Relaxed surfaces of Ge2Al2O7 (P-1)

Miller indices refer to the conventional cell with roughly a = 5.3 Å, b = 6.8 Å, c = 6.6 Å, alpha = 64.1°, beta = 103.8°, gamma = 108.7°. A slab's termination, or an adsorbate's site, needn't be the most stable one. Unless it was free, the lattice is the bulk crystal's, which may come from another functional.

A (-121) slab (16 Al, 16 Ge and 56 O atoms), relaxed in r2SCAN:
88
Lattice="7.3764 0 0 -0.9355 8.4277 0 0 0 27.0104" pbc="T T F"
O 0.535 7.465 6.998
O 5.144 6.533 7.307
O 5.11 2.181 7.817
O 2.47 5.944 7.916
Ge -0.78 7.051 8.144
Ge 1.871 7.828 8.111
O 2.508 1.205 8.229
O -0.149 4.971 8.201
Al 6.001 3.699 8.345
O 7.229 0.437 8.573
Al 3.537 2.711 8.598
O 4.398 4.33 8.649
Ge 4.109 6.131 8.763
O 3.55 8.003 8.795
O 1.865 3.373 8.938
Al 5.607 0.959 9.116
Al 0.987 1.737 9.144
Ge 1.379 5.098 9.208
O 0.924 7.104 9.502
O 6.712 2.643 9.644
O 5.65 6.519 9.751
O 4.213 2.069 10.238
O 2.889 5.727 10.399
O 1.515 1.265 10.761
O 0.462 5.094 10.918
O 6.148 0.655 11.125
Ge 5.751 2.647 11.328
Al 1.522 6.851 11.286
O 5.259 4.354 11.406
Al 6.207 5.984 11.425
O 2.62 8.282 11.581
Ge 3.015 1.714 11.734
O 2.59 3.487 11.87
O -0.112 7.424 11.9
Al 3.645 4.985 12.108
Ge 0.436 0.75 12.225
O -0.086 2.644 12.257
O 4.655 6.551 12.258
Al 0.975 4.093 12.455
Ge 4.163 8.215 12.528
O 4.652 1.908 12.701
O 1.977 5.805 12.81
O 1.958 1.19 13.173
O -0.402 5.238 13.403
O 6.562 0.444 13.607
O 4.203 4.492 13.838
O 3.247 8.304 14.201
O 1.508 3.774 14.31
Ge 1.062 5.894 14.482
Al 5.185 1.589 14.556
O 6.246 3.037 14.753
Ge 5.724 4.931 14.786
O 0.57 7.558 14.752
Al 2.515 0.696 14.902
O 3.57 2.195 15.14
O 5.337 6.685 15.11
Ge 3.145 3.968 15.276
O 2.605 5.827 15.43
O 0.902 1.327 15.604
Al 6.394 8.125 15.586
Ge 0.409 3.034 15.682
Al 3.703 7.258 15.725
O 0.012 5.027 15.886
O 5.699 0.587 16.092
O 4.645 4.416 16.25
O 2.336 8.382 16.611
O 1.947 3.612 16.773
O -0.425 7.59 17.26
O 6.824 3.039 17.366
O 4.301 7.005 17.508
Ge 4.781 0.584 17.803
Al 5.173 3.945 17.866
Al 0.553 4.722 17.894
O 4.295 2.309 18.073
O 1.675 6.106 18.215
Ge 1.116 7.978 18.247
O 1.762 1.352 18.362
Al 2.623 2.97 18.412
O 6.307 5.244 18.437
Al 0.16 1.982 18.665
O 6.309 0.711 18.81
O 3.653 4.476 18.781
Ge 3.354 6.281 18.899
Ge 6.005 7.058 18.866
O 2.755 8.165 19.095
O 1.05 3.5 19.193
O 0.08 7.576 19.703
O 4.689 6.644 20.013

A (-143) slab (28 Al, 28 Ge and 98 O atoms), relaxed in r2SCAN:
154
Lattice="8.4794 0 0 3.4938 14.9115 0 0 0 25.6686" pbc="T T F"
O 5.718 3.384 6.793
O 7.539 5.261 6.957
O 9.451 7.101 7.031
O 0.891 3.657 7.319
Ge 7.363 3.471 7.448
O 3.093 5.39 7.469
Ge 9.663 5.411 7.453
Al 4.436 4.171 7.645
O 5.051 7.602 7.642
O 7.954 1.737 7.688
Al 6.465 6.467 7.654
O 3.733 14.159 8.406
O 2.176 1.052 8.489
Al 3.794 6.693 8.648
O 7.297 7.677 8.58
O 10.858 11.52 8.626
O 3.73 2.995 8.677
O 5.353 5.399 8.653
O 9.15 9.508 8.652
Al 0.911 2.315 8.75
Ge 9.119 7.682 8.805
Al 7.412 0.325 8.93
O 2.564 7.964 8.917
O 7.341 14.313 8.946
Al 5.779 8.647 9.022
Ge 2.599 9.806 9.023
Ge 5.345 14.142 9.01
Ge 4.001 1.178 9.069
O 5.814 1.364 9.123
O 4.412 9.867 9.126
O 9.28 5.838 9.167
O 7.493 3.706 9.273
O 5.918 12.42 9.272
O 1.551 3.459 10.035
O 6.662 9.901 9.989
O 8.59 11.812 10.091
O 10.192 13.983 10.102
O 8.233 1.444 10.171
O 3.417 5.456 10.25
O 5.078 7.415 10.245
Ge 10.504 12.174 10.276
Al 6.562 2.547 10.388
Ge 8.406 10.019 10.359
Al 5.183 11.052 10.376
Al 7.306 13.028 10.381
Ge 3.316 3.519 10.506
Al 8.646 4.649 10.474
Ge 5.464 5.544 10.596
O 3.604 1.71 10.729
O 5.236 3.746 10.712
O 10.451 10.121 10.721
O 8.846 8.148 10.768
O 3.787 12.197 10.767
O 5.464 14.454 10.836
O 7.191 5.765 10.879
O 7.981 14.241 11.594
O 6.19 12.155 11.731
O 6.299 1.35 11.831
O 7.964 3.345 11.818
O 9.457 5.702 11.761
O 2.942 7.691 11.812
O 4.634 9.798 11.8
Al 4.488 13.346 11.929
Al 3.092 0.494 12.022
Ge 9.773 14.302 11.972
Ge 8.424 1.479 12.053
Ge 2.687 5.923 12.091
Ge 4.85 7.984 12.088
Al 10.11 8.917 12.135
O 10.051 12.506 12.119
Al 8.01 6.822 12.181
O 11.673 14.593 12.237
O 3.132 4.03 12.308
O 4.807 6.002 12.285
O 8.491 10.186 12.301
O 1.65 1.667 12.398
O 6.652 8.054 12.362
O 3.911 1.572 13.271
O 2.403 10.097 13.307
O 5.862 3.558 13.432
O 9.044 7.964 13.368
O 4.248 12.149 13.384
O 5.923 14.121 13.36
O 7.483 5.644 13.55
Al 7.425 9.233 13.533
Al 9.525 11.329 13.487
Ge 5.617 1.76 13.615
Al 2.469 2.745 13.647
Ge 4.204 10.167 13.58
Ge 6.368 12.227 13.578
Ge 7.761 3.848 13.696
Al 4.567 4.804 13.739
O 7.741 1.889 13.838
O 2.865 5.995 13.938
O 4.421 8.352 13.869
O 6.112 10.459 13.857
O 8.077 12.448 13.908
O 9.57 14.806 13.851
O 1.074 3.909 14.075
O 3.59 3.697 14.833
O 10.343 12.385 14.79
O 1.957 1.529 14.939
O 5.268 5.953 14.901
O 7.083 8.03 14.947
O 8.689 10.003 14.901
O 3.819 14.405 14.956
Ge 3.591 12.606 15.073
Al 8.888 13.502 15.194
Ge 5.739 14.632 15.162
Al 7.478 0.692 15.28
Al 1.749 5.123 15.288
Al 3.872 7.099 15.293
Ge 9.128 8.132 15.31
Ge 7.031 5.976 15.393
O 3.976 10.735 15.423
O 5.638 12.694 15.419
O 5.807 1.795 15.498
O 7.342 4.167 15.566
O 8.945 6.338 15.578
O 7.504 14.692 15.633
O 2.393 8.25 15.68
O 3.137 5.73 16.397
O 10.041 14.445 16.395
O 8.227 1.875 16.546
O 4.642 8.283 16.543
O 8.254 12.312 16.501
Ge 1.56 2.061 16.6
Ge 6.456 8.344 16.645
Al 3.275 9.504 16.647
Al 6.629 2.914 16.739
O 1.714 3.837 16.722
Ge 3.71 4.009 16.659
O 6.491 10.187 16.751
Al 4.65 0.925 16.918
Ge 8.415 10.468 16.864
O 1.831 0.244 16.991
O 6.676 6.631 17.042
O 8.384 8.642 17.017
Al 5.261 11.458 17.021
O 3.702 12.752 17.016
O 10.237 10.473 17.089
O 3.385 2.187 17.18
O 5.321 3.991 17.263
O 6.086 1.502 17.981
O 4.004 10.548 18.026
Al 11.069 11.683 18.015
Al 4.619 13.98 18.024
Ge 7.871 12.739 18.215
O 5.962 12.761 18.2
Ge 10.172 14.68 18.221
O 8.164 14.493 18.349
O 8.084 11.05 18.638
O 9.996 12.889 18.711
O 11.816 14.766 18.876

A (011) slab (8 Al, 8 Ge and 28 O atoms), relaxed in r2SCAN:
44
Lattice="5.3041 0 0 0.6684 7.1001 0 0 0 23.7483" pbc="T T F"
O 2.54 6.422 6.895
O 4.425 0.125 7.124
Ge 0.873 0.61 7.462
O 5.271 2.378 7.454
O 2.281 1.91 7.599
Al 3.956 5.806 7.788
Ge 1.277 3.441 8.162
Al 3.86 1.455 8.309
O 5.581 4.962 8.329
O 2.951 4.301 8.422
O 0.51 0.469 9.276
O 4.033 6.826 9.34
O 4.047 2.332 9.906
O 1.378 3.012 9.903
Al 5.801 5.966 9.906
Ge 3.009 3.787 10.314
O 2.091 5.456 10.632
Al 0.305 1.681 10.707
O 4.569 4.838 10.845
Ge 3.423 6.634 11.092
O 4.544 0.164 11.534
O 1.87 0.988 11.495
O 2.95 3.494 12.215
O 0.32 2.67 12.254
Ge 4.738 4.125 12.656
O 3.593 5.92 12.903
Al 1.884 1.977 13.041
O 0.767 5.302 13.116
Ge 5.153 6.971 13.434
O 0.811 0.646 13.845
O 3.447 1.326 13.843
Al 2.361 4.792 13.843
O 4.129 3.932 14.408
O 1.679 3.19 14.472
O 5.211 6.457 15.327
Al 3.634 2.203 15.44
O 2.581 5.797 15.419
Ge 0.913 0.217 15.586
Al 4.206 4.952 15.96
O 5.213 1.748 16.149
O 2.223 1.281 16.294
Ge 1.316 3.048 16.286
O 3.069 3.533 16.624
O 5.622 4.336 16.853

A (010) slab (8 Al, 8 Ge and 28 O atoms), relaxed in r2SCAN:
44
Lattice="5.3041 0 0 -1.521 6.3324 0 0 0 25.0376" pbc="T T F"
O 0.509 4.486 6.773
O 2.026 1.66 7.007
Al 0.502 6.154 7.35
Ge 1.238 3.241 7.757
O 3.029 3.762 7.816
O 3.68 0.098 7.899
Al 3.539 1.944 8.162
O -0.046 2.254 8.586
O -0.659 6.085 8.663
Ge 3.02 5.236 9.024
O 2.415 1.935 9.6
O 1.427 4.327 9.608
Ge 0.815 1.045 10.066
O 3.908 4.115 10.302
O 4.491 0.249 10.369
Ge 2.536 3.156 11.029
Al 0.197 4.456 11.086
O 0.289 6.266 11.137
O 0.696 2.506 11.294
Al 3.455 0.202 11.93
O 3.433 2.052 12.077
O 1.959 4.586 12.117
O -0.365 4.22 12.921
O 4.986 0.421 12.961
Al -0.34 2.271 13.108
O 0.898 6.299 13.743
O 1.305 2.54 13.901
Al 1.397 4.349 13.951
Ge -0.942 5.65 14.009
O 3.928 2.224 14.668
O 2.99 4.691 14.735
Ge 2.3 1.429 14.972
O 0.699 0.538 15.437
O 0.166 4.479 15.43
Ge 3.878 3.57 16.014
O 2.253 2.721 16.375
O 3.161 0.219 16.452
Al 4.88 0.529 16.876
O -0.565 2.375 17.139
O 3.869 5.043 17.222
Ge 0.355 5.565 17.28
Al 1.092 2.651 17.688
O 1.089 0.813 18.031
O 1.084 4.32 18.264

A (-111) slab (12 Al, 12 Ge and 42 O atoms), relaxed in r2SCAN:
66
Lattice="7.1315 0 0 -3.3501 6.3334 0 0 0 29.3028" pbc="T T F"
O 0.727 5.943 7.132
Ge 0.724 4.608 8.345
Ge 4.555 0.818 8.398
O 1.204 3.005 8.538
O 5.613 2.122 8.599
O 3.033 1.081 9.246
O -0.85 4.774 9.191
O 1.887 5.717 9.252
O 3.623 3.822 9.397
Al 2.335 2.65 9.923
Al 5.279 3.359 9.858
Al -1.065 6.148 10.399
Al 3.069 5.171 10.535
O 1.463 1.325 10.962
O -2.332 4.989 11.217
O 2.014 3.944 11.265
O 6.13 0.446 11.405
O 4.296 2.379 11.442
O -0.474 3.195 11.427
O 0.279 5.923 11.49
Ge 0.204 1.525 12.202
Ge 4.542 0.825 12.486
Ge 0.744 4.364 12.474
Ge 5.05 3.653 12.603
O 5.748 2.004 13.439
O 1.029 2.766 13.478
O -0.851 4.696 13.46
O 1.669 5.613 13.46
O 3.143 1.157 13.617
O 0.485 0.302 13.665
O 3.685 3.913 13.708
Al -1.186 6.193 14.428
Al 3.077 5.409 14.639
Al 2.759 2.614 14.664
Al -0.109 1.831 14.875
O 1.569 1.388 15.638
O 2.151 4.111 15.594
O 6.042 0.533 15.686
O 4.167 2.411 15.843
O -0.445 3.328 15.843
O -2.325 5.257 15.825
O 0.088 6.019 15.864
Ge 0.786 4.371 16.7
Ge 4.643 0.865 16.817
Ge 5.091 3.659 16.829
Ge 1.85 0.165 17.1
O 5.556 2.101 17.813
O 3.056 1.244 17.898
O -0.822 4.829 17.876
O 1.54 5.645 17.861
O 3.822 4.08 18.038
O 1.036 3.035 18.086
O 0.591 0.365 18.34
Al 2.767 2.853 18.768
Al -0.231 1.876 18.904
Al 0.557 4.665 19.445
Al 3.501 5.374 19.38
O 2.213 4.202 19.906
O 6.152 0.609 20.057
O 3.948 2.307 20.051
O -0.446 3.249 20.112
O 0.223 5.902 20.704
O -2.499 5.019 20.765
Ge 4.631 0.873 20.905
Ge 5.112 3.416 20.957
O 5.109 2.08 22.171

A (10-1) slab (24 Al, 24 Ge and 84 O atoms), relaxed in r2SCAN:
132
Lattice="9.278 0 0 0.8605 10.7171 0 0 0 25.5017" pbc="T T F"
O 8.229 0.128 6.521
O 3.503 5.82 6.498
O 1.068 7.979 6.46
O 4.012 2.561 6.711
O 1.812 3.817 7.148
Ge 9.485 9.285 7.144
O 4.935 10.57 7.128
Ge 3.501 4.204 7.157
O 8.696 5.675 7.216
Al 2.45 7.071 7.193
O 7.702 8.649 7.354
Al 7.567 1.217 7.682
Ge 3.257 1.285 7.706
O 7.404 2.933 7.7
O 1.555 0.974 7.94
O 3.316 8.376 7.893
Al 6.211 9.735 7.926
Al 0.698 4.788 7.979
Ge 7.797 6.91 7.985
O 6.143 6.533 8.084
O 6.19 0.469 8.522
O 1.735 6.128 8.608
O 4.569 4.281 8.689
O 9.999 9.605 8.824
O 9.505 3.68 9.298
O 5.521 8.911 9.339
Al 0.819 0.381 9.412
O 3.632 1.802 9.44
Ge 7.79 3.206 9.377
Al 5.565 5.589 9.404
O 8.314 1.262 9.48
O 8.587 7.271 9.546
Ge 3.763 8.484 9.526
O 4.047 6.603 9.925
O 7.254 4.857 10.009
O 3.206 10.19 10.122
Al 4.146 3.373 10.22
O 2.54 4.236 10.34
Ge 6.503 0.682 10.356
O 6.246 2.566 10.379
Ge 2.185 6.106 10.394
Al 9.42 8.747 10.361
O 7.782 9.591 10.415
O 1.997 7.99 10.516
O 1.258 1.73 10.902
O 4.908 0.121 11.038
Al 3.232 0.888 11.023
Ge 0.963 3.663 11.076
O 0.571 5.505 11.058
Al 8.17 6.325 11.093
O 6.374 7.112 11.057
Ge 6.179 8.991 11.136
O 5.153 4.768 11.234
O 1.022 10.219 11.309
O 8.49 2.993 11.529
O 4.328 8.442 11.541
O 3.847 2.437 11.799
Al 6.762 3.894 11.813
Ge 4.715 6.549 11.849
Al 2.638 9.331 11.849
O 8.964 7.815 11.902
Ge 9.039 1.193 11.953
O 7.272 0.774 12.121
O 2.967 6.081 12.143
O 7.597 5.336 12.53
O 2.606 0.075 12.58
O 1.478 3.73 12.842
O 6.625 9.186 12.892
O 6.09 3.031 13.3
O 1.977 8.441 13.279
Ge 4.323 2.613 13.469
O 5.258 6.708 13.519
O 0.237 1.368 13.623
Al 2.307 5.191 13.573
Ge 9.507 7.974 13.573
Al 7.461 10.629 13.609
O 4.872 0.812 13.892
O 0.617 6.08 13.881
O 3.922 4.303 14.112
O 9.069 9.754 14.188
Ge 3.121 0.142 14.346
Ge 8.044 5.531 14.286
Al 6.053 8.198 14.329
Al 0.852 2.918 14.398
O 8.454 3.684 14.384
O 7.848 7.41 14.365
O 4.374 9.018 14.363
O 2.826 2.075 14.52
O 2.947 6.532 14.906
O 7.116 1.239 15.043
O 6.44 4.932 15.006
Ge 2.759 8.417 15.028
Ge 6.859 3.123 15.066
Al 4.803 5.776 15.061
O 2.404 10.286 15.081
Al 9.216 0.432 15.202
O 1.739 4.332 15.3
O 6.968 9.665 15.413
O 0.898 7.919 15.497
O 5.048 2.543 15.941
Ge 1.181 6.038 15.895
O 5.635 7.252 15.875
Ge 5.572 0.599 16.044
O 0.452 2.003 15.982
Al 3.265 3.424 16.009
Al 8.657 8.933 16.017
O 3.857 0.125 16.124
O 8.701 5.611 16.083
O 4.224 4.917 16.598
O 9.654 10.241 16.733
O 3.209 8.394 16.814
O 7.172 3.336 16.899
O 8.08 7.989 17.338
Ge 6.425 7.612 17.436
Al 4.246 9.734 17.443
O 2.529 2.831 17.482
Al 8.012 4.787 17.495
O 1.628 6.147 17.529
O 5.958 0.872 17.722
Ge 0.827 2.521 17.715
Al 5.795 2.588 17.74
O 6.521 5.873 18.068
Al 2.495 7.452 18.228
O 5.527 8.848 18.206
O 9.288 3.952 18.294
Ge 4.738 5.237 18.278
Ge 1.444 10.318 18.265
O 3.132 10.705 18.274
O 9.35 1.245 18.71
O 5.133 3.678 18.9
O 1.442 8.702 18.924
O 3.876 6.544 18.962
